Relaxed surfaces of RhPt5Ge2 (P2/m)

Miller indices refer to the conventional cell with roughly a = 5.6 Å, b = 7.9 Å, c = 5.5 Å, beta = 89.6°. A slab's termination, or an adsorbate's site, needn't be the most stable one. Unless it was free, the lattice is the bulk crystal's, which may come from another functional.

A (110) slab with H2O added as an adsorbate (Ge16H2OPt40Rh8), relaxed in r2SCAN with the first 32 atoms held:
67
Lattice="-10.9274 0 0 5.4421 -9.6719 0 0 0 21.7154" pbc="T T F"
Ge -4.344 -2.276 5.984
Ge 1.12 -2.276 5.984
Pt -2.791 -9.203 6.062
Pt 2.672 -9.203 6.062
Ge -1.618 -7.089 6.093
Ge 3.846 -7.089 6.093
Pt -5.53 -4.386 6.06
Pt -0.066 -4.386 6.06
Pt -2.845 -4.946 6.27
Pt 2.619 -4.946 6.27
Pt -7.363 -2.316 6.321
Pt -1.9 -2.316 6.321
Pt -5.545 -0.136 6.288
Pt -0.081 -0.136 6.288
Rh -4.655 -7.114 6.448
Rh 0.809 -7.114 6.448
Rh -6.495 -5.832 8.198
Rh -1.031 -5.832 8.198
Pt -9.148 -1.005 8.208
Pt -3.685 -1.005 8.208
Ge -4.08 -5.701 8.367
Ge 1.384 -5.701 8.367
Ge -6.703 -0.982 8.388
Ge -1.24 -0.982 8.388
Pt -2.853 -8.002 8.483
Pt 2.61 -8.002 8.483
Pt -5.483 -3.235 8.543
Pt -0.019 -3.235 8.543
Pt -5.608 -8.431 8.746
Pt -0.144 -8.431 8.746
Pt -8.222 -3.6 8.782
Pt -2.758 -3.6 8.782
Pt -2.668 -5.994 10.426
Pt 2.778 -6.039 10.432
Pt -5.308 -1.191 10.47
Pt 0.127 -1.215 10.495
Pt -5.417 -6.401 10.684
Pt 0.046 -6.383 10.651
Pt -8.074 -1.61 10.738
Pt -2.6 -1.639 10.75
Ge -4.191 -8.667 10.81
Ge 1.252 -8.636 10.825
Ge -6.84 -3.942 10.836
Ge -1.383 -3.873 10.92
Pt -1.748 -8.591 11.002
Pt 3.697 -8.637 11
Rh -4.432 -3.796 11.011
Rh 1.023 -3.801 11.005
Rh -6.318 -2.512 12.752
Pt -5.359 -9.461 12.919
Pt 0.107 -9.495 12.929
Pt -3.554 -7.285 12.873
Pt 1.92 -7.326 12.902
Pt -8.077 -4.715 12.944
Rh -0.669 -2.485 12.914
Pt -2.621 -4.642 12.96
Pt 0.07 -5.282 13.146
Ge -9.163 -2.515 13.066
Ge -3.904 -2.509 13.098
Ge -6.561 -7.325 13.204
Pt -5.381 -5.212 13.16
Pt -2.669 -0.424 13.166
Pt -8.096 -0.348 13.161
Ge -1.123 -7.377 13.261
O -0.941 -2.464 15.147
H -1.585 -1.738 15.201
H -1.456 -3.277 15.26

A (110) slab with H2O added as an adsorbate (Ge16H2OPt40Rh8), relaxed in r2SCAN with the first 32 atoms held:
67
Lattice="-10.9274 0 0 5.4421 -9.6719 0 0 0 21.7154" pbc="T T F"
Ge -4.344 -2.276 5.984
Ge 1.12 -2.276 5.984
Pt -2.791 -9.203 6.062
Pt 2.672 -9.203 6.062
Ge -1.618 -7.089 6.093
Ge 3.846 -7.089 6.093
Pt -5.53 -4.386 6.06
Pt -0.066 -4.386 6.06
Pt -2.845 -4.946 6.27
Pt 2.619 -4.946 6.27
Pt -7.363 -2.316 6.321
Pt -1.9 -2.316 6.321
Pt -5.545 -0.136 6.288
Pt -0.081 -0.136 6.288
Rh -4.655 -7.114 6.448
Rh 0.809 -7.114 6.448
Rh -6.495 -5.832 8.198
Rh -1.031 -5.832 8.198
Pt -9.148 -1.005 8.208
Pt -3.685 -1.005 8.208
Ge -4.08 -5.701 8.367
Ge 1.384 -5.701 8.367
Ge -6.703 -0.982 8.388
Ge -1.24 -0.982 8.388
Pt -2.853 -8.002 8.483
Pt 2.61 -8.002 8.483
Pt -5.483 -3.235 8.543
Pt -0.019 -3.235 8.543
Pt -5.608 -8.431 8.746
Pt -0.144 -8.431 8.746
Pt -8.222 -3.6 8.782
Pt -2.758 -3.6 8.782
Pt -2.692 -6.03 10.427
Pt 2.758 -6.036 10.428
Pt -5.316 -1.195 10.47
Pt 0.164 -1.202 10.477
Pt -5.432 -6.383 10.662
Pt 0.019 -6.421 10.71
Pt -2.596 -1.619 10.731
Ge 1.268 -8.661 10.819
Ge -4.213 -8.649 10.833
Ge -6.813 -3.946 10.827
Ge -1.366 -3.931 10.834
Pt -8.086 -1.637 10.797
Pt -1.779 -8.661 11.019
Pt 3.707 -8.615 11.005
Rh -4.396 -3.794 11.015
Rh 1.049 -3.822 11
Rh -6.216 -2.548 12.748
Rh -0.822 -2.512 12.757
Pt -5.377 -9.483 12.919
Pt 0.093 -9.494 12.926
Pt -3.522 -7.294 12.871
Pt 1.907 -7.321 12.899
Pt -8.031 -4.715 12.934
Pt -2.58 -4.686 12.951
Ge -1.055 -7.301 13.145
Ge -9.346 -2.644 13.139
Ge -3.797 -2.542 13.122
Ge -6.574 -7.346 13.242
Pt -5.356 -5.257 13.159
Pt 0.12 -5.184 13.181
Pt -8.117 -0.561 13.202
Pt -2.661 -0.412 13.161
H -3.203 -8.745 15.297
O -2.751 -9.597 15.409
H -1.833 -9.378 15.616

A (110) slab with NH3 added as an adsorbate (Ge16H3NPt40Rh8), relaxed in r2SCAN with the first 32 atoms held:
68
Lattice="-10.9274 0 0 5.4421 -9.6719 0 0 0 21.7154" pbc="T T F"
Ge -4.344 -2.276 5.984
Ge 1.12 -2.276 5.984
Pt -2.791 -9.203 6.062
Pt 2.672 -9.203 6.062
Ge -1.618 -7.089 6.093
Ge 3.846 -7.089 6.093
Pt -5.53 -4.386 6.06
Pt -0.066 -4.386 6.06
Pt -2.845 -4.946 6.27
Pt 2.619 -4.946 6.27
Pt -7.363 -2.316 6.321
Pt -1.9 -2.316 6.321
Pt -5.545 -0.136 6.288
Pt -0.081 -0.136 6.288
Rh -4.655 -7.114 6.448
Rh 0.809 -7.114 6.448
Rh -6.495 -5.832 8.198
Rh -1.031 -5.832 8.198
Pt -9.148 -1.005 8.208
Pt -3.685 -1.005 8.208
Ge -4.08 -5.701 8.367
Ge 1.384 -5.701 8.367
Ge -6.703 -0.982 8.388
Ge -1.24 -0.982 8.388
Pt -2.853 -8.002 8.483
Pt 2.61 -8.002 8.483
Pt -5.483 -3.235 8.543
Pt -0.019 -3.235 8.543
Pt -5.608 -8.431 8.746
Pt -0.144 -8.431 8.746
Pt -8.222 -3.6 8.782
Pt -2.758 -3.6 8.782
Pt -2.7 -6.033 10.427
Pt 2.778 -6.025 10.426
Pt -5.304 -1.195 10.479
Pt 0.137 -1.187 10.47
Pt -5.442 -6.422 10.71
Pt 0.037 -6.379 10.664
Pt -8.064 -1.613 10.732
Ge -4.195 -8.658 10.821
Ge 1.257 -8.653 10.831
Ge -6.839 -3.92 10.84
Ge -1.353 -3.935 10.828
Pt -2.634 -1.626 10.824
Pt 3.691 -8.663 11.023
Pt -1.756 -8.611 11.004
Rh -4.425 -3.83 10.988
Rh 1.063 -3.787 11.013
Rh -0.755 -2.534 12.749
Rh -6.277 -2.5 12.758
Pt -5.359 -9.485 12.931
Pt 0.081 -9.466 12.924
Pt -3.551 -7.31 12.899
Pt 1.941 -7.274 12.853
Pt -2.571 -4.704 12.934
Pt -8.042 -4.671 12.953
Ge -6.517 -7.295 13.14
Ge -3.867 -2.62 13.091
Ge -9.264 -2.532 13.123
Ge -1.107 -7.327 13.236
Pt -5.347 -5.178 13.179
Pt 0.108 -5.238 13.16
Pt -8.121 -0.407 13.166
Pt -2.639 -0.53 13.253
N -2.675 -0.036 15.35
H 2.156 -8.907 15.485
H 3.702 -9.46 15.657
H -3.012 -0.805 15.916

A (110) slab with NH3 added as an adsorbate (Ge16H3NPt40Rh8), relaxed in r2SCAN with the first 32 atoms held:
68
Lattice="-10.9274 0 0 5.4421 -9.6719 0 0 0 21.7154" pbc="T T F"
Ge -4.344 -2.276 5.984
Ge 1.12 -2.276 5.984
Pt -2.791 -9.203 6.062
Pt 2.672 -9.203 6.062
Ge -1.618 -7.089 6.093
Ge 3.846 -7.089 6.093
Pt -5.53 -4.386 6.06
Pt -0.066 -4.386 6.06
Pt -2.845 -4.946 6.27
Pt 2.619 -4.946 6.27
Pt -7.363 -2.316 6.321
Pt -1.9 -2.316 6.321
Pt -5.545 -0.136 6.288
Pt -0.081 -0.136 6.288
Rh -4.655 -7.114 6.448
Rh 0.809 -7.114 6.448
Rh -6.495 -5.832 8.198
Rh -1.031 -5.832 8.198
Pt -9.148 -1.005 8.208
Pt -3.685 -1.005 8.208
Ge -4.08 -5.701 8.367
Ge 1.384 -5.701 8.367
Ge -6.703 -0.982 8.388
Ge -1.24 -0.982 8.388
Pt -2.853 -8.002 8.483
Pt 2.61 -8.002 8.483
Pt -5.483 -3.235 8.543
Pt -0.019 -3.235 8.543
Pt -5.608 -8.431 8.746
Pt -0.144 -8.431 8.746
Pt -8.222 -3.6 8.782
Pt -2.758 -3.6 8.782
Pt -2.665 -5.995 10.428
Pt 2.783 -6.045 10.432
Pt -5.312 -1.194 10.471
Pt 0.11 -1.223 10.503
Pt 0.053 -6.39 10.645
Pt -5.415 -6.408 10.682
Pt -8.083 -1.606 10.738
Ge -4.189 -8.68 10.806
Ge 1.257 -8.644 10.824
Ge -6.847 -3.945 10.836
Pt -2.607 -1.653 10.764
Ge -1.388 -3.873 10.938
Pt -1.746 -8.591 11
Pt 3.7 -8.646 11
Rh -4.441 -3.805 11.007
Rh 1.011 -3.807 11.002
Rh -6.329 -2.512 12.748
Pt -5.354 -9.456 12.928
Pt 0.109 -9.501 12.93
Pt -3.559 -7.284 12.869
Pt 1.911 -7.325 12.898
Pt -8.089 -4.718 12.944
Pt -2.635 -4.637 12.962
Ge -9.151 -2.503 13.034
Rh -0.666 -2.465 12.973
Pt 0.052 -5.288 13.141
Ge -3.91 -2.495 13.082
Ge -6.572 -7.329 13.205
Pt -5.395 -5.215 13.158
Pt -2.661 -0.416 13.172
Pt -8.092 -0.333 13.172
Ge -1.129 -7.388 13.263
N -0.843 -2.475 15.11
H -1.822 -2.478 15.371
H -0.397 -3.29 15.513
H -0.414 -1.634 15.481
